Relaxed structures: P3121 AlPO4(10-10) on P3221 SiO2(10-10)

1 cell of AlPO4(10-10) on 2 of SiO2(10-10), with [1-210] along [1-210]; the film is strained by −0.4% and −1.1% in the plane and +0.0% along its normal. The learned potential PET-MAD placed the film on the substrate, for up to three pairs of terminations. DFT then relaxed up to 6 Å on each side of the interface, with the rest of the substrate held and the rest of the film rigid, and the same atoms of each slab alone.

The interface (15 Al, 120 O, 15 P and 30 Si atoms), relaxed in r2SCAN+rVV10:
180
Lattice="4.874 0 0 0 10.7655 0 0 0 57.6" pbc="T T F"
O 0.984 3.945 7.163
O 0.984 9.328 7.163
O 2.753 0.761 7.402
O 2.753 6.143 7.402
Si 1.468 5.165 7.953
Si 1.468 10.547 7.953
Si 3.839 1.584 8.171
Si 3.839 6.967 8.171
O 0.406 1.032 8.259
O 0.406 6.415 8.259
O 3.558 2.802 9.115
O 3.558 8.185 9.115
O 1.97 4.863 9.517
O 1.97 10.246 9.517
Si 2.636 3.586 10.212
Si 2.636 8.969 10.212
O 1.626 2.47 10.787
O 1.626 7.852 10.787
O 3.572 4.16 11.399
O 3.572 9.543 11.399
O 4.532 1.18 11.922
O 4.532 6.563 11.922
Si 1.129 1.802 12.166
Si 1.129 7.185 12.166
Si 3.569 0 12.467
Si 3.569 5.383 12.467
O 2.092 0.604 12.693
O 2.092 5.987 12.693
O 1.107 2.984 13.262
O 1.107 8.367 13.262
O 4.112 4.779 13.86
O 4.112 10.161 13.86
Si 0.173 3.588 14.428
Si 0.173 8.971 14.428
O 4.112 2.398 14.996
O 4.112 7.781 14.996
O 1.107 4.193 15.594
O 1.107 9.575 15.594
O 2.092 1.19 16.162
O 2.092 6.573 16.162
Si 3.569 1.794 16.388
Si 3.569 7.177 16.388
Si 1.132 0 16.688
Si 1.132 5.383 16.688
O 4.529 0.604 16.914
O 4.529 5.987 16.914
O 3.544 2.984 17.483
O 3.544 8.367 17.483
O 1.675 4.779 18.081
O 1.675 10.161 18.081
Si 2.61 3.588 18.649
Si 2.61 8.971 18.649
O 1.675 2.398 19.217
O 1.675 7.781 19.217
O 3.544 4.193 19.815
O 3.544 9.575 19.815
O 4.529 1.19 20.384
O 4.529 6.573 20.384
Si 1.132 1.794 20.609
Si 1.132 7.177 20.609
Si 3.569 0 20.909
Si 3.569 5.383 20.909
O 2.092 0.604 21.135
O 2.092 5.987 21.135
O 1.107 2.984 21.704
O 1.107 8.367 21.704
O 4.114 4.779 22.285
O 4.193 10.21 22.296
Si 0.372 3.799 22.87
Si 0.269 9.053 22.912
O 1.526 4.698 23.542
O 4.156 7.966 23.608
O 4.539 2.876 23.982
O 1.297 9.657 24.025
O 2.727 1.116 24.324
Si 1.696 0.093 25.045
Si 1.347 5.354 24.995
Si 3.827 7.227 25.007
Si 3.987 1.833 25.069
O 2.324 6.639 25.113
O 4.741 5.932 25.162
O 0.325 0.833 25.488
O 1.38 4.07 25.993
O 4.108 8.285 26.213
O 2.566 10.43 26.364
O 3.428 2.462 26.464
Si 2.386 3.511 27.115
Si 3.159 9.168 27.183
O 3.265 4.921 27.255
O 1.87 8.362 27.583
O 0.56 5.862 28.016
O 1.687 3.057 28.481
P 4.052 5.414 28.473
Al 1.647 7.064 28.637
O 4.092 9.556 28.559
O 3.273 6.585 29.054
O 4.131 4.235 29.412
Al 0.803 3.571 29.896
O 0.739 7.874 29.865
P 4.854 9.204 29.879
O 0.967 10.331 30.205
O 1.485 5.05 30.568
O 3.89 8.943 31.054
O 0.155 2.644 31.217
O 2.994 1.234 31.552
Al 1.713 0.055 31.763
O 3.346 6.103 31.773
P 1.91 5.621 31.925
Al 4.309 7.501 32.124
P 4.266 1.79 32.231
O 1.024 6.791 32.345
O 0.343 0.685 32.626
O 1.838 4.486 32.944
O 2.045 9.611 32.952
O 3.888 2.518 33.531
O 3.791 8.042 33.681
Al 2.903 3.821 34.138
P 2.907 9.203 34.139
O 3.786 10.366 34.598
O 3.884 5.126 34.745
O 2.016 8.711 35.273
O 1.94 3.188 35.433
O 1.155 0.859 35.895
O 0.98 6.098 35.883
Al 4.426 0.229 36.082
P 4.424 5.612 36.085
P 1.988 2.027 36.427
Al 1.987 7.409 36.432
O 3.418 1.54 36.631
O 3.593 6.779 36.62
O 4.375 4.449 37.076
O 4.454 9.69 37.237
O 1.451 2.518 37.766
O 1.354 8.042 37.916
Al 0.466 3.821 38.373
P 0.47 9.203 38.374
O 1.349 10.366 38.833
O 1.447 5.126 38.98
O 4.453 8.711 39.508
O 4.377 3.188 39.668
O 3.593 0.859 40.13
O 3.417 6.098 40.118
Al 1.989 0.229 40.317
P 1.987 5.612 40.32
P 4.425 2.027 40.662
Al 4.424 7.409 40.667
O 0.981 1.54 40.866
O 1.155 6.779 40.855
O 1.938 4.449 41.311
O 2.017 9.69 41.472
O 3.888 2.518 42.001
O 3.791 8.042 42.151
Al 2.903 3.821 42.608
P 2.907 9.203 42.609
O 3.786 10.366 43.068
O 3.884 5.126 43.215
O 2.017 8.703 43.746
O 1.989 3.076 43.907
O 1.291 0.714 44.344
O 0.971 6.068 44.387
Al 4.52 0.073 44.571
P 4.409 5.601 44.575
P 2.017 1.933 44.898
Al 1.954 7.423 44.967
O 3.542 6.715 45.129
O 3.551 1.607 45.244
O 4.348 4.391 45.522
O 4.325 9.594 45.7
O 1.335 2.348 46.202
Al 4.542 2.931 46.375
O 1.222 7.987 46.396
P 0.228 9.029 46.961
O 1.145 10.262 47.33
O 4.028 2.913 47.968
O 4.225 8.567 48.032
Al 1.648 0.469 48.609
O 3.306 0.716 48.785
P 4.036 2.031 49.284
O 0.638 1.544 49.425
O 3.453 2.691 50.436

The strained slab of P3121 AlPO4(10-10) alone (15 Al, 60 O and 15 P atoms), relaxed in r2SCAN+rVV10:
90
Lattice="4.874 0 0 0 10.7655 0 0 0 38.4" pbc="T T F"
O 4.317 6.493 7.364
O 3.231 4.096 7.457
P 3.381 5.429 7.998
O 2.133 6.165 8.487
Al 0.562 6.761 8.679
O 4.311 5.4 9.45
O 3.996 10.072 9.482
O 0.625 8.018 9.827
P 0.01 9.353 10.382
Al 4.518 4.754 11.021
O 1.213 10.145 10.96
O 1.357 5.158 11.237
O 4.142 8.823 11.696
O 4.205 3.26 11.786
O 3.426 0.94 12.224
O 3.538 6.005 12.184
Al 1.882 0.136 12.325
P 1.995 5.694 12.508
P 4.324 2.037 12.741
O 0.884 1.541 12.828
Al 4.484 7.58 12.78
O 1.266 6.952 12.955
O 1.929 4.617 13.566
O 1.999 9.715 13.643
O 3.894 2.519 14.148
O 3.796 8.043 14.298
Al 2.909 3.822 14.755
P 2.912 9.204 14.756
O 3.791 10.368 15.214
O 3.89 5.128 15.362
O 2.021 8.712 15.89
O 1.945 3.189 16.05
O 1.161 0.861 16.512
O 0.986 6.099 16.5
Al 4.431 0.23 16.699
P 4.429 5.614 16.702
P 1.993 2.028 17.044
Al 1.993 7.41 17.049
O 3.423 1.542 17.248
O 3.598 6.78 17.237
O 4.381 4.45 17.692
O 4.459 9.691 17.854
O 1.457 2.519 18.383
O 1.359 8.043 18.533
Al 0.472 3.822 18.99
P 0.475 9.204 18.991
O 1.354 10.368 19.45
O 1.453 5.128 19.597
O 4.458 8.712 20.125
O 4.382 3.189 20.285
O 3.598 0.861 20.747
O 3.422 6.099 20.735
Al 1.994 0.23 20.934
P 1.992 5.614 20.937
P 4.43 2.028 21.279
Al 4.43 7.41 21.284
O 0.986 1.542 21.483
O 1.161 6.78 21.472
O 1.944 4.45 21.927
O 2.022 9.691 22.089
O 3.894 2.519 22.618
O 3.796 8.043 22.768
Al 2.909 3.822 23.225
P 2.912 9.204 23.226
O 3.791 10.368 23.685
O 3.89 5.128 23.832
O 2.022 8.704 24.363
O 1.995 3.078 24.524
O 1.297 0.715 24.961
O 0.976 6.069 25.004
Al 4.525 0.074 25.188
P 4.414 5.602 25.192
P 2.022 1.934 25.515
Al 1.96 7.425 25.583
O 3.547 6.716 25.746
O 3.556 1.608 25.861
O 4.353 4.393 26.139
O 4.33 9.595 26.316
O 1.341 2.349 26.819
Al 4.548 2.932 26.992
O 1.227 7.989 27.013
P 0.233 9.03 27.578
O 1.15 10.263 27.947
O 4.034 2.914 28.585
O 4.231 8.568 28.649
Al 1.654 0.471 29.226
O 3.311 0.717 29.402
P 4.042 2.032 29.9
O 0.643 1.545 30.042
O 3.458 2.693 31.053

The interface (15 Al, 120 O, 15 P and 30 Si atoms), relaxed in r2SCAN+rVV10:
180
Lattice="4.874 0 0 0 10.7655 0 0 0 60.48" pbc="T T F"
O 4.473 4.505 7.321
O 4.473 9.888 7.321
Si 4.843 3.753 8.573
Si 4.843 9.136 8.573
O 4.135 2.419 9.115
O 4.135 7.802 9.115
O 1.075 4.196 9.669
O 1.075 9.578 9.669
O 2.128 1.178 10.259
O 2.128 6.56 10.259
Si 3.595 1.794 10.504
Si 3.595 7.177 10.504
Si 1.16 5.38 10.78
Si 1.16 10.763 10.78
O 4.555 0.599 11.011
O 4.555 5.982 11.011
O 3.562 2.972 11.607
O 3.562 8.355 11.607
O 1.696 4.76 12.164
O 1.696 10.143 12.164
Si 2.619 3.579 12.767
Si 2.619 8.961 12.767
O 1.676 2.396 13.331
O 1.676 7.778 13.331
O 3.544 4.193 13.932
O 3.544 9.575 13.932
O 4.529 1.19 14.5
O 4.529 6.573 14.5
Si 1.132 1.794 14.726
Si 1.132 7.177 14.726
Si 3.569 0 15.026
Si 3.569 5.383 15.026
O 2.092 0.604 15.252
O 2.092 5.987 15.252
O 1.107 2.984 15.82
O 1.107 8.367 15.82
O 4.112 4.779 16.418
O 4.112 10.161 16.418
Si 0.173 3.588 16.987
Si 0.173 8.971 16.987
O 4.112 2.398 17.555
O 4.112 7.781 17.555
O 1.107 4.193 18.153
O 1.107 9.575 18.153
O 2.092 1.19 18.721
O 2.092 6.573 18.721
Si 3.569 1.794 18.947
Si 3.569 7.177 18.947
Si 1.132 0 19.247
Si 1.132 5.383 19.247
O 4.529 0.604 19.473
O 4.529 5.987 19.473
O 3.544 2.984 20.041
O 3.544 8.367 20.041
O 1.675 4.779 20.639
O 1.675 10.161 20.639
Si 2.61 3.588 21.207
Si 2.61 8.971 21.207
O 1.675 2.398 21.776
O 1.675 7.781 21.776
O 3.544 4.193 22.374
O 3.544 9.575 22.374
O 4.529 1.19 22.942
O 4.529 6.573 22.942
Si 1.132 1.794 23.168
Si 1.132 7.177 23.168
Si 3.565 5.397 23.443
Si 3.578 10.735 23.495
O 2.11 0.616 23.718
O 2.086 5.982 23.684
O 1.08 2.991 24.219
O 1.134 8.381 24.297
O 4.197 4.892 24.812
O 4.032 9.984 24.872
Si 0.268 3.737 25.379
Si 0.26 8.971 25.546
O 4.11 2.724 26.093
O 1.419 4.336 26.302
O 4.743 7.656 26.401
O 0.911 9.936 26.698
O 1.925 1.493 26.94
O 3.47 5.71 27.332
Si 3.286 2.247 27.386
Si 0.883 0.48 27.625
Si 2.149 4.876 27.63
Si 4.611 6.754 27.766
O 4.326 1.147 28.026
O 2.76 3.488 28.324
O 1.051 5.891 28.255
O 4.17 7.66 28.988
O 1.525 0.125 29.096
O 3.467 9.947 30.337
P 1.984 10.228 30.395
Al 4.389 8.423 30.476
O 1.173 8.988 30.691
O 2.013 6.086 31.446
O 1.736 0.494 31.531
O 3.856 7.795 32.001
P 2.937 6.618 32.446
Al 2.318 0.539 33.123
O 3.905 5.574 33.069
O 3.989 0.005 33.303
O 2.171 7.233 33.709
O 2.125 2.03 33.915
O 1.346 9.998 34.231
O 1.381 4.357 34.369
Al 4.652 5.036 34.485
P 4.679 10.316 34.579
P 2.235 3.22 34.886
Al 2.33 8.434 34.87
O 3.682 3.658 35.066
O 3.969 9.087 35.125
O 4.666 0.675 35.593
O 4.716 6.305 35.722
O 1.721 2.726 36.244
O 1.623 7.967 36.394
Al 0.736 1.423 36.851
P 0.739 6.806 36.852
O 1.619 5.643 37.311
O 1.717 0.117 37.458
O 4.722 7.298 37.986
O 4.646 2.055 38.146
O 3.862 4.384 38.608
O 3.687 9.911 38.596
Al 2.258 5.014 38.795
P 2.256 10.396 38.798
P 4.694 3.217 39.14
Al 4.694 8.6 39.145
O 1.25 3.703 39.344
O 1.425 9.23 39.333
O 2.208 0.795 39.789
O 2.286 6.319 39.95
O 4.158 2.726 40.479
O 4.06 7.967 40.629
Al 3.173 1.423 41.086
P 3.176 6.806 41.087
O 4.056 5.643 41.546
O 4.154 0.117 41.693
O 2.285 7.298 42.221
O 2.209 2.055 42.381
O 1.425 4.384 42.843
O 1.25 9.911 42.831
Al 4.695 5.014 43.03
P 4.693 10.396 43.033
P 2.257 3.217 43.375
Al 2.257 8.6 43.38
O 3.687 3.703 43.579
O 3.862 9.23 43.568
O 4.645 0.795 44.024
O 4.723 6.319 44.185
O 1.721 2.726 44.714
O 1.623 7.967 44.865
Al 0.736 1.423 45.321
P 0.739 6.806 45.322
O 1.619 5.643 45.781
O 1.717 0.117 45.928
O 4.723 7.306 46.459
O 4.696 2.167 46.62
O 3.998 4.529 47.057
O 3.677 9.941 47.1
Al 2.352 5.17 47.284
P 2.241 10.408 47.288
P 4.723 3.311 47.611
Al 4.661 8.585 47.68
O 1.374 9.294 47.842
O 1.383 3.636 47.957
O 2.18 0.852 48.235
O 2.157 6.415 48.413
O 4.042 2.896 48.915
Al 2.375 2.313 49.088
O 3.928 8.021 49.109
P 2.934 6.98 49.674
O 3.851 5.747 50.043
O 1.861 2.33 50.681
O 2.058 7.442 50.745
Al 4.355 4.774 51.322
O 1.138 4.528 51.498
P 1.869 3.213 51.997
O 3.344 3.7 52.139
O 1.285 2.552 53.149
